Relaxed surfaces of SnLiPdCu (F-43m)

Miller indices refer to the conventional cell with roughly a = 6.2 Å. A slab's termination, or an adsorbate's site, needn't be the most stable one. Unless it was free, the lattice is the bulk crystal's, which may come from another functional.

A (110) slab (4 Cu, 4 Li, 4 Pd and 4 Sn atoms), relaxed in RPBE:
16
Lattice="4.5023 0 0 0 6.3672 0 0 0 21.0334" pbc="T T F"
Sn 0 0.005 6.791
Li 0 3.141 7.053
Pd 2.251 1.378 7.432
Cu 2.251 5.042 7.492
Cu 0 1.468 9.176
Pd 0 4.868 9.164
Sn 2.251 3.174 9.448
Li 2.251 0.028 9.694
Li 0 3.212 11.339
Sn 0 6.357 11.586
Pd 2.251 1.685 11.869
Cu 2.251 4.652 11.857
Cu 0 1.858 13.541
Pd 0 4.562 13.601
Li 2.251 6.324 13.98
Sn 2.251 3.188 14.243

A (110) slab with H added as an adsorbate (8 Cu, 1 H, 8 Li, 8 Pd and 8 Sn atoms), relaxed in RPBE with the first 16 atoms held:
33
Lattice="4.5023 6.3672 0 -4.5023 6.3672 0 0 0 21.0334" pbc="T T F"
Sn 0 0.005 5.541
Sn 0 6.372 5.541
Li 0 3.141 5.803
Li 0 9.508 5.803
Cu -2.251 5.042 6.242
Cu 2.251 5.042 6.242
Pd -2.251 7.745 6.182
Pd 2.251 7.745 6.182
Cu 0 1.468 7.926
Pd 0 4.868 7.914
Cu 0 7.835 7.926
Pd 0 11.236 7.914
Sn -2.251 9.541 8.198
Sn 2.251 9.541 8.198
Li -2.251 6.395 8.444
Li 2.251 6.395 8.444
Li 0 3.113 10.138
Li 0 9.655 10.128
Sn 0 12.724 10.282
Sn 0 6.345 10.395
Cu -2.242 4.68 10.619
Cu 2.242 4.68 10.619
Pd -2.236 8.02 10.615
Pd 2.236 8.02 10.615
Pd 0 4.424 12.324
Cu 0 8.342 12.266
Cu 0 1.606 12.534
Pd 0 11.164 12.537
Li -2.246 6.348 12.853
Li 2.246 6.348 12.853
Sn -2.227 9.558 12.962
Sn 2.227 9.558 12.962
H 0 0.077 13.339

A (110) slab with H added as an adsorbate (8 Cu, 1 H, 8 Li, 8 Pd and 8 Sn atoms), relaxed in RPBE with the first 16 atoms held:
33
Lattice="4.5023 6.3672 0 -4.5023 6.3672 0 0 0 21.0334" pbc="T T F"
Sn 0 0.005 5.541
Sn 0 6.372 5.541
Li 0 3.141 5.803
Li 0 9.508 5.803
Cu -2.251 5.042 6.242
Cu 2.251 5.042 6.242
Pd -2.251 7.745 6.182
Pd 2.251 7.745 6.182
Cu 0 1.468 7.926
Pd 0 4.868 7.914
Cu 0 7.835 7.926
Pd 0 11.236 7.914
Sn -2.251 9.541 8.198
Sn 2.251 9.541 8.198
Li -2.251 6.395 8.444
Li 2.251 6.395 8.444
Li -0.008 3.209 10.074
Li 0.008 9.577 10.074
Sn -4.481 6.373 10.321
Sn -0.022 6.373 10.321
Cu -2.251 4.62 10.603
Cu 2.251 4.703 10.619
Pd 2.251 8.04 10.614
Pd -2.251 8.092 10.694
Cu -0.027 1.875 12.262
Pd 0.024 4.552 12.31
Cu 0.027 8.242 12.262
Pd -0.024 10.919 12.31
Li -2.251 6.284 12.72
Li 2.251 6.355 12.751
Sn -2.251 3.217 13.028
Sn -2.251 9.547 13.084
H -2.251 9.1 14.789
